Relaxed structures from a DFT study of randomly placed Si vacancies in RuSi (Pm-3m); 6.1 per 100 lattice sites, or 12% of the Si sites

They can include metastable forms, forms that only their symmetry keeps from distorting, and reference structures, such as a clean host or a free molecule. Many lattices were held, and may come from another functional. Learned potentials proposed many of the starting structures, and made any amorphous part.

A periodic cell (106 Ru and 93 Si atoms), relaxed in PBEsol with the lattice free:
199
Lattice="-0.0197 -11.5528 5.7769 2.8838 -5.7652 -11.5415 14.4525 2.9089 2.8807" pbc="T T T"
Ru 5.848 -5.714 -8.672
Ru 8.683 -5.733 -8.687
Ru 2.856 -8.68 -8.643
Ru 5.764 -8.644 -8.636
Ru 2.911 -5.75 -8.625
Ru 11.554 -5.741 -8.615
Si 4.379 -10.243 -7.261
Si 7.191 -10.109 -7.343
Si 4.357 -7.193 -7.332
Si 7.212 -7.212 -7.234
Si 10.062 -7.196 -7.214
Si 12.981 -7.182 -7.202
Si 4.384 -4.277 -7.225
Si 7.207 -4.312 -7.173
Si 10.049 -4.253 -7.208
Si 12.988 -4.286 -7.204
Si 15.975 -4.213 -7.216
Ru 5.734 -14.413 -5.792
Ru 8.634 -11.557 -5.793
Ru 2.845 -11.527 -5.759
Ru 5.766 -11.548 -5.804
Ru 11.557 -11.473 -5.762
Ru 2.913 -8.65 -5.791
Ru 5.787 -8.67 -5.756
Ru 8.644 -8.689 -5.779
Ru 11.516 -8.615 -5.787
Ru 14.416 -8.64 -5.756
Ru 2.879 -5.775 -5.759
Ru 5.738 -5.814 -5.809
Ru 8.665 -5.796 -5.796
Ru 14.423 -5.751 -5.755
Ru 2.873 -2.927 -5.756
Ru 5.765 -2.873 -5.79
Ru 8.664 -2.856 -5.789
Ru 11.54 -2.855 -5.764
Ru 2.871 -14.445 -5.741
Ru 11.531 -5.725 -5.738
Ru 14.413 -2.88 -5.739
Si 7.191 -15.729 -4.379
Si 4.385 -12.989 -4.403
Si 10.023 -12.983 -4.415
Si 7.203 -10.231 -4.375
Si 15.998 -10.12 -4.358
Si 15.916 -7.196 -4.358
Si 15.922 -1.42 -4.439
Si 4.264 -15.927 -4.337
Si 12.964 -12.952 -4.31
Si 4.343 -10.128 -4.348
Si 10.067 -10.122 -4.263
Si 12.98 -10.12 -4.323
Si 4.336 -7.228 -4.335
Si 7.214 -7.167 -4.316
Si 10.077 -7.211 -4.325
Si 12.96 -7.212 -4.315
Si 1.449 -4.342 -4.329
Si 4.418 -4.32 -4.319
Si 10 -4.278 -4.313
Si 12.977 -4.267 -4.321
Si 15.907 -4.291 -4.344
Si 12.953 -1.369 -4.327
Si 10.021 -1.411 -4.236
Ru 2.899 -14.379 -2.856
Ru 5.745 -14.428 -2.895
Ru 8.648 -14.42 -2.881
Ru 14.38 -14.45 -2.894
Ru 11.533 -11.577 -2.899
Ru 2.872 -11.529 -2.887
Ru 5.741 -11.539 -2.854
Ru 8.646 -11.535 -2.859
Ru 14.413 -11.494 -2.911
Ru 2.877 -8.661 -2.903
Ru 5.753 -8.682 -2.895
Ru 8.601 -8.638 -2.924
Ru 11.55 -8.631 -2.911
Ru 14.433 -8.645 -2.895
Ru 2.9 -5.773 -2.898
Ru 5.737 -5.823 -2.876
Ru 8.679 -5.782 -2.858
Ru 14.45 -5.754 -2.895
Ru 11.541 -5.746 -2.865
Ru 2.863 -2.902 -2.911
Ru 8.606 -2.857 -2.882
Ru 11.567 -2.876 -2.9
Ru 14.447 -2.858 -2.875
Ru 11.513 -14.416 -2.846
Ru 5.733 -2.912 -2.829
Si 15.888 -10.162 -1.457
Si 10.07 -7.274 -1.459
Si 15.907 -7.218 -1.463
Si 7.196 -4.343 -1.484
Si 15.906 -4.312 -1.453
Si 10.066 -4.2 -1.47
Si 4.339 -1.441 -1.47
Si 7.244 -1.434 -1.461
Si 4.329 -13.013 -1.413
Si 7.197 -12.969 -1.434
Si 13.048 -12.955 -1.432
Si 10.059 -12.926 -1.415
Si 4.364 -10.137 -1.418
Si 7.274 -10.099 -1.416
Si 12.898 -10.107 -1.442
Si 1.468 -7.204 -1.417
Si 7.197 -7.202 -1.412
Si 12.989 -7.214 -1.446
Si 1.461 -4.342 -1.413
Si 12.995 -4.301 -1.441
Si 12.906 -1.401 -1.436
Si 1.465 -10.113 -1.34
Si 4.342 -7.221 -1.346
Si 4.333 -4.3 -1.337
Si 1.449 -1.426 -1.328
Ru 2.92 -11.613 -0.003
Ru 11.519 -11.557 0.006
Ru 5.765 -11.522 0.03
Ru 8.651 -11.53 0.031
Ru 14.398 -11.488 0.031
Ru 2.896 -8.684 -0.038
Ru 5.819 -8.692 -0.022
Ru 8.656 -8.621 0.025
Ru 11.57 -8.638 0.021
Ru 14.463 -8.631 -0.026
Ru 2.842 -5.77 -0.022
Ru 5.825 -5.752 -0.018
Ru 8.696 -5.756 -0.014
Ru 11.549 -5.762 -0.005
Ru 14.448 -5.759 -0.02
Ru 2.889 -2.857 -0.03
Ru 8.657 -2.899 0.042
Ru 11.581 -2.897 0.037
Ru 14.457 -2.867 0.001
Ru 5.81 -2.82 0.01
Ru 5.752 0.008 0.018
Ru 8.62 0.044 0.026
Ru 14.478 -0.002 -0.021
Ru 2.92 0.062 -0.019
Ru 11.594 0.034 0.063
Si 15.895 -10.091 1.449
Si 12.972 -7.234 1.438
Si 1.515 -4.262 1.442
Si 7.166 -4.308 1.431
Si 13 -4.319 1.443
Si 4.263 -1.489 1.43
Si 7.245 -1.393 1.421
Si 10.095 -1.398 1.372
Si 12.995 -1.388 1.446
Si 10.11 1.509 1.363
Si 13.011 1.473 1.419
Si 4.413 -12.991 1.471
Si 1.431 -12.936 1.456
Si 7.25 -10.199 1.509
Si 10.073 -10.086 1.482
Si 12.981 -10.101 1.466
Si 4.268 -10.01 1.486
Si 1.478 -7.302 1.48
Si 7.207 -7.258 1.507
Si 10.097 -7.21 1.451
Si 10.087 -4.321 1.459
Ru 2.903 -5.803 2.814
Ru 5.724 -5.798 2.813
Ru 14.415 -5.746 2.834
Ru 2.897 -11.604 2.901
Ru 14.456 -11.56 2.909
Ru 5.762 -11.515 2.929
Ru 11.563 -11.494 2.869
Ru 5.782 -8.653 2.867
Ru 8.686 -8.662 2.877
Ru 14.428 -8.69 2.852
Ru 2.889 -8.631 2.876
Ru 11.574 -8.578 2.9
Ru 8.67 -5.731 2.851
Ru 11.541 -5.733 2.89
Ru 8.669 -2.855 2.899
Ru 11.546 -2.85 2.9
Ru 14.426 -2.883 2.881
Ru 5.811 -2.842 2.899
Ru 11.536 0.023 2.936
Ru 14.404 -0.015 2.859
Ru 8.672 -11.559 2.985
Si 4.317 -10.107 4.311
Si 12.917 -10.079 4.347
Si 1.478 -10.002 4.254
Si 7.233 -9.969 4.331
Si 10.031 -7.259 4.337
Si 4.303 -7.242 4.293
Si 7.126 -4.47 4.294
Si 10.087 -4.324 4.331
Si 13.01 -4.327 4.327
Si 13.012 -1.421 4.341
Si 13.101 -7.203 4.351
Ru 5.754 -8.665 5.743
Ru 11.549 -5.74 5.745
Ru 14.425 -2.859 5.712
Ru -0.009 -11.546 5.761
Ru 14.447 -8.702 5.79
Ru 8.66 -8.614 5.817
Ru 11.589 -8.564 5.796
Ru 14.424 -5.783 5.758
Si 7.208 -10.079 7.191
Si 13.014 -7.228 7.303

A periodic cell (106 Ru and 93 Si atoms), relaxed in PBEsol with the lattice free:
199
Lattice="-2.8935 5.7735 -11.5475 2.8934 -11.5434 -5.7719 -14.4438 -2.8791 -0.002" pbc="T T T"
Si -7.211 -7.277 -15.907
Si -10.048 -7.198 -15.929
Si -4.378 -7.192 -15.921
Si -7.224 -4.286 -15.893
Si -4.373 -4.25 -15.908
Si -1.476 -4.306 -15.866
Si -12.955 -7.207 -15.841
Ru -11.513 -8.701 -14.488
Ru -8.662 -8.632 -14.456
Ru -8.651 -5.764 -14.457
Ru -0.032 -5.795 -14.483
Ru -14.443 -5.739 -14.473
Ru -5.762 -5.739 -14.459
Ru -11.489 -5.797 -14.447
Ru -2.925 -5.819 -14.411
Ru -14.401 -2.893 -14.392
Ru -11.564 -2.935 -14.421
Ru -8.638 -2.906 -14.404
Ru -5.809 -2.876 -14.401
Ru -2.865 -2.949 -14.408
Si -10.083 -10.089 -13.01
Si -12.969 -9.985 -12.987
Si -10.064 -7.252 -12.959
Si -4.44 -7.248 -13.023
Si -1.447 -7.209 -13.01
Si -12.96 -4.438 -12.976
Si -7.226 -4.412 -12.987
Si -10.084 -4.29 -12.991
Si -4.364 -4.269 -13.002
Si -1.394 -4.32 -13.02
Si -1.519 -1.454 -13
Si -15.902 -1.445 -13.008
Si -12.894 -1.362 -12.961
Si -7.271 -1.367 -12.962
Si -4.453 1.382 -13.029
Ru -11.547 -8.681 -11.557
Ru -8.624 -8.7 -11.561
Ru -2.855 -8.64 -11.565
Ru 0.017 -8.646 -11.585
Ru -11.541 -5.792 -11.574
Ru -8.641 -5.793 -11.573
Ru -2.904 -5.769 -11.577
Ru -14.421 -2.886 -11.57
Ru -8.683 0.014 -11.586
Ru -11.574 0.059 -11.561
Ru -11.542 2.907 -11.612
Ru -8.666 2.924 -11.599
Ru -2.907 2.91 -11.57
Ru -5.72 -8.713 -11.527
Ru -5.743 -5.787 -11.505
Ru -0.038 -5.785 -11.526
Ru -14.475 -5.748 -11.528
Ru -11.56 -2.911 -11.516
Ru -8.671 -2.911 -11.509
Ru -5.822 -2.903 -11.548
Ru -2.902 -2.904 -11.514
Ru -14.481 -0.019 -11.523
Ru -5.789 0.02 -11.538
Ru -2.861 0.04 -11.531
Ru -14.468 2.914 -11.55
Ru -5.769 2.924 -11.51
Si -12.93 -7.219 -10.185
Si -7.266 -7.243 -10.157
Si -10.101 -4.474 -10.161
Si -4.368 -1.414 -10.214
Si -10.122 -1.313 -10.246
Si -7.329 1.43 -10.227
Si -12.902 1.489 -10.169
Si -13 -10.079 -10.107
Si -10.097 -9.975 -10.13
Si -4.341 -7.247 -10.07
Si -1.459 -7.196 -10.109
Si -12.959 -4.333 -10.143
Si -7.233 -4.312 -10.142
Si -4.368 -4.337 -10.124
Si -1.478 -4.306 -10.127
Si -15.882 -1.439 -10.146
Si -12.966 -1.413 -10.129
Si -7.251 -1.418 -10.13
Si -1.44 -1.448 -10.139
Si -15.877 1.455 -10.124
Si -4.352 1.452 -10.129
Si -4.368 4.356 -10.126
Si -7.226 -10.087 -10.022
Si -4.337 -10.078 -10.008
Ru -11.552 -11.543 -8.654
Ru -8.683 -11.54 -8.662
Ru -5.776 -11.542 -8.67
Ru -5.812 -8.596 -8.68
Ru -2.877 -8.591 -8.696
Ru 0.019 -8.589 -8.713
Ru -2.895 -5.723 -8.678
Ru -0.034 -5.725 -8.668
Ru -14.436 -2.889 -8.676
Ru -11.529 -2.89 -8.667
Ru -8.686 -2.89 -8.66
Ru -5.781 -2.859 -8.675
Ru -5.758 -0.007 -8.661
Ru -2.892 0.001 -8.667
Ru -8.635 2.867 -8.702
Ru -5.763 2.86 -8.656
Ru -2.869 2.883 -8.684
Ru -11.602 -8.677 -8.609
Ru -8.679 -8.646 -8.646
Ru -11.592 -5.766 -8.633
Ru -8.627 -5.751 -8.641
Ru -5.772 -5.736 -8.632
Ru -0.024 -2.88 -8.646
Ru -2.927 -2.848 -8.646
Ru -14.445 -0.012 -8.641
Ru -11.559 -0.025 -8.628
Ru -8.639 -0.03 -8.635
Si -10.101 -7.22 -7.283
Si -10.109 1.536 -7.282
Si -10.102 -12.974 -7.213
Si -10.035 -10.074 -7.21
Si 1.325 -10.066 -7.212
Si -7.227 -7.28 -7.198
Si -4.349 -7.301 -7.202
Si -13.024 -7.217 -7.191
Si 1.432 -7.202 -7.213
Si -12.975 -4.339 -7.231
Si -10.098 -4.343 -7.217
Si -7.228 -4.316 -7.223
Si -4.344 -4.327 -7.183
Si -1.475 -4.304 -7.194
Si -12.967 -1.437 -7.229
Si -10.106 -1.429 -7.223
Si -7.244 -1.433 -7.212
Si -1.454 -1.444 -7.2
Si -7.22 1.432 -7.222
Si -4.337 1.443 -7.215
Si -1.447 1.438 -7.211
Si -1.454 -7.262 -7.146
Si -4.346 -1.428 -7.125
Ru -11.556 -14.402 -5.806
Ru -11.548 -11.534 -5.794
Ru -8.689 -11.545 -5.76
Ru -5.76 -11.531 -5.762
Ru -2.904 -11.528 -5.759
Ru -2.887 -8.688 -5.807
Ru 0.005 -8.627 -5.768
Ru -11.528 -5.79 -5.763
Ru -8.657 -5.763 -5.777
Ru -5.791 -5.763 -5.774
Ru -2.935 -5.756 -5.808
Ru -0.005 -5.725 -5.804
Ru -14.434 -2.883 -5.773
Ru -11.549 -2.907 -5.778
Ru -8.684 -2.889 -5.766
Ru -5.815 -2.896 -5.806
Ru -2.872 -2.907 -5.771
Ru -14.429 -0.012 -5.761
Ru -11.545 -0.017 -5.757
Ru -8.689 -0.008 -5.775
Ru -5.817 0.039 -5.78
Ru -2.872 0.034 -5.794
Ru 0.007 -11.533 -5.733
Ru -11.576 -8.671 -5.723
Ru -8.692 -8.618 -5.737
Ru -5.817 -8.616 -5.706
Ru 0.01 -2.861 -5.738
Si -4.273 -7.268 -4.383
Si -10.076 -10.103 -4.3
Si -7.208 -10.133 -4.344
Si -13.004 -7.228 -4.278
Si -10.076 -7.233 -4.312
Si 1.364 -7.242 -4.313
Si -1.48 -4.412 -4.299
Si -12.996 -4.327 -4.305
Si -7.204 -4.325 -4.305
Si -12.96 -1.422 -4.297
Si -10.067 -1.416 -4.29
Si -1.58 -1.44 -4.269
Si -4.341 1.399 -4.264
Si -1.456 1.446 -4.312
Si -7.19 -7.208 -4.203
Si -10.073 -4.351 -4.215
Si -4.322 -4.321 -4.206
Si -7.129 -1.4 -4.233
Ru -2.871 -5.878 -2.912
Ru -11.583 -5.81 -2.897
Ru -8.652 -5.775 -2.906
Ru -5.748 -5.774 -2.913
Ru 0.044 -5.733 -2.883
Ru -14.444 -2.871 -2.894
Ru -11.555 -2.863 -2.912
Ru -8.632 -2.857 -2.908
Ru -5.783 -2.879 -2.891
Ru -2.887 -2.902 -2.86
Ru -0.024 -2.849 -2.872
Ru -2.893 0.024 -2.869
Ru -5.758 0.057 -2.84
Si -4.358 -1.449 -1.484
Si -7.185 -4.36 -1.439
Si -12.921 -4.32 -1.447
Si -10.08 -1.438 -1.426
Si -7.21 -1.354 -1.445
Si -1.479 -1.429 -1.439

A periodic cell (106 Ru and 93 Si atoms), relaxed in PBEsol with the lattice free:
199
Lattice="-0.016 -5.7768 11.5258 -8.6752 8.6733 5.7788 -11.5562 -8.6751 -2.8704" pbc="T T T"
Si -10.079 -7.255 -1.493
Si -13.056 -7.213 -1.342
Ru -5.79 -2.849 -0.084
Ru -11.551 -8.673 -0.048
Ru -14.453 -5.789 0.021
Ru -11.582 -5.788 -0.013
Ru -8.696 -5.776 0.037
Ru -8.682 -2.923 0.019
Si -4.364 -4.284 1.283
Si -10.218 -7.207 1.401
Si -15.899 -4.414 1.445
Si -13.004 -4.409 1.368
Si -10.089 -4.36 1.406
Si -7.164 -4.302 1.396
Si -10.111 -1.47 1.443
Si -7.155 -1.453 1.351
Si -13.022 -1.441 1.47
Si -4.311 -1.424 1.471
Si -1.503 -1.43 1.515
Si -4.312 1.384 1.583
Ru -2.938 -2.95 2.817
Ru -11.497 -8.668 2.913
Ru -8.62 -8.671 2.913
Ru -8.648 -5.816 2.899
Ru -5.765 -5.799 2.876
Ru -14.458 -5.745 2.915
Ru -11.531 -5.75 2.911
Ru -5.799 -2.953 2.854
Ru -17.341 -2.892 2.893
Ru -14.472 -2.892 2.91
Ru -11.588 -2.897 2.907
Ru -8.685 -2.917 2.898
Ru -5.811 -0.055 2.88
Ru -17.361 -0.024 2.899
Ru -14.413 -0.024 2.874
Ru -11.534 -0.009 2.881
Ru -8.662 -0.046 2.923
Ru -8.636 2.841 2.92
Ru -5.797 2.911 2.878
Ru -2.875 -0.01 3.141
Si -13.07 -7.309 4.144
Si -13.026 -10.109 4.221
Si -10.132 -10.09 4.325
Si -10.138 -7.243 4.322
Si -15.9 -4.364 4.315
Si -13.034 -4.378 4.307
Si -10.116 -4.371 4.318
Si -7.209 -4.357 4.333
Si -10.108 -1.463 4.323
Si -7.127 -1.498 4.338
Si -18.828 -1.417 4.343
Si -13.019 -1.445 4.319
Si -15.937 -1.336 4.316
Si -10.108 1.445 4.321
Si -7.161 1.441 4.31
Si -13.058 1.537 4.314
Si -10.212 4.354 4.258
Si -7.245 4.355 4.327
Si -7.216 -7.226 4.359
Si -4.315 -4.31 4.416
Ru -2.913 -0.067 5.468
Ru -11.595 -11.505 5.744
Ru -14.472 -8.664 5.678
Ru -11.573 -0.009 5.743
Ru -11.527 5.84 5.719
Ru -11.616 -8.665 5.794
Ru -8.712 -8.637 5.794
Ru -14.462 -5.815 5.793
Ru -11.569 -5.788 5.79
Ru -8.678 -5.769 5.79
Ru -5.815 -5.85 5.752
Ru -17.334 -2.883 5.762
Ru -14.46 -2.919 5.774
Ru -11.568 -2.902 5.773
Ru -8.676 -2.89 5.773
Ru -5.789 -2.929 5.777
Ru -2.874 -2.895 5.769
Ru -17.38 -0.014 5.844
Ru -14.431 -0.038 5.802
Ru -8.695 0.005 5.777
Ru -5.832 -0.013 5.814
Ru -14.447 2.884 5.778
Ru -11.537 2.867 5.799
Ru -8.685 2.902 5.771
Ru -5.826 2.914 5.797
Ru -8.662 5.778 5.778
Si -4.29 1.378 7.029
Si -4.321 -1.503 7.1
Si -15.877 1.475 7.122
Si -10.136 -7.255 7.25
Si -15.904 -7.234 7.232
Si -13.022 -7.241 7.205
Si -10.106 -4.363 7.234
Si -1.577 -4.387 7.225
Si -15.91 -4.346 7.216
Si -13.023 -4.344 7.213
Si -7.115 -4.333 7.227
Si -18.869 -1.434 7.198
Si -15.911 -1.429 7.213
Si -13.023 -1.429 7.202
Si -10.119 -1.447 7.214
Si -7.205 -1.438 7.207
Si -7.222 1.431 7.201
Si -13.011 1.463 7.211
Si -10.14 1.465 7.208
Si -7.256 4.339 7.213
Si -10.185 4.397 7.175
Si -10.117 -10.204 7.272
Si -13.027 -10.148 7.291
Si -4.307 -7.138 7.316
Si -7.16 -7.257 7.394
Ru -14.483 -8.643 8.611
Ru -17.349 -2.88 8.644
Ru -11.575 -2.882 8.649
Ru -8.694 -2.881 8.648
Ru -11.548 -0.008 8.63
Ru -8.701 2.86 8.645
Ru -8.665 5.737 8.639
Ru -11.6 -11.592 8.66
Ru -8.698 -11.533 8.689
Ru -8.69 -8.688 8.659
Ru -11.552 -8.644 8.655
Ru -17.35 -5.764 8.669
Ru -14.463 -5.768 8.677
Ru -11.6 -5.772 8.676
Ru -8.711 -5.754 8.652
Ru -2.929 -5.754 8.687
Ru -5.785 -5.708 8.654
Ru -20.211 -2.903 8.683
Ru -14.463 -2.878 8.657
Ru -5.821 -2.822 8.705
Ru -2.889 -2.825 8.677
Ru -14.433 0.004 8.699
Ru -8.682 -0.009 8.651
Ru -5.772 0.041 8.689
Ru -11.571 2.874 8.679
Ru -5.803 2.906 8.663
Ru -5.691 -8.646 8.768
Si -4.309 -4.353 10.049
Si -7.214 -10.161 10.077
Si -10.233 -10.145 10.12
Si -13.018 -7.306 10.113
Si -15.926 -7.207 10.136
Si -10.046 -7.23 10.11
Si -7.225 -4.388 10.125
Si -15.919 -4.312 10.13
Si -13.001 -4.311 10.131
Si -10.117 -4.327 10.116
Si -1.4 -4.32 10.074
Si -15.926 -1.442 10.145
Si -13.014 -1.438 10.137
Si -7.236 -1.422 10.122
Si -4.345 -1.448 10.099
Si -7.276 1.427 10.135
Si -12.995 1.451 10.134
Si -7.258 4.324 10.107
Si -10.15 4.41 10.106
Si -18.835 -4.296 10.186
Si -10.127 -1.433 10.201
Si -10.169 1.466 10.225
Ru -17.325 -5.781 11.526
Ru -11.578 -5.793 11.53
Ru -0.082 -5.809 11.516
Ru -14.451 -5.742 11.537
Ru -5.74 -5.708 11.547
Ru -14.46 -2.874 11.537
Ru -11.585 -2.918 11.524
Ru -8.633 -2.926 11.517
Ru -2.935 -2.918 11.52
Ru -17.328 -2.843 11.533
Ru -11.66 -0.02 11.517
Ru -8.666 -0.004 11.53
Ru -11.59 2.891 11.546
Ru -8.674 2.939 11.517
Ru -14.479 -8.63 11.57
Ru -11.564 -8.637 11.579
Ru -8.715 -5.764 11.597
Ru -2.891 -5.738 11.606
Ru -5.78 -2.834 11.565
Ru -14.503 -0.02 11.595
Ru -5.788 0.029 11.577
Si -15.908 -7.223 12.979
Si -7.176 -4.386 12.986
Si -13.021 -4.313 12.993
Si -10.117 -4.262 12.992
Si -4.248 -1.472 13.003
Si -7.296 -1.447 13.012
Si -7.33 1.466 13.003
Si -15.991 -4.302 13.089
Si -15.872 -1.399 13.076
Si -12.999 -1.433 13.15
Ru -11.281 0.024 14.112
Ru -14.477 -2.903 14.39
Ru -11.563 -2.923 14.427
Ru -5.778 -0.005 14.418
Ru -8.702 2.926 14.398
Ru -8.643 0.022 14.488
Si -10.223 1.506 15.784
Si -7.269 1.559 15.857
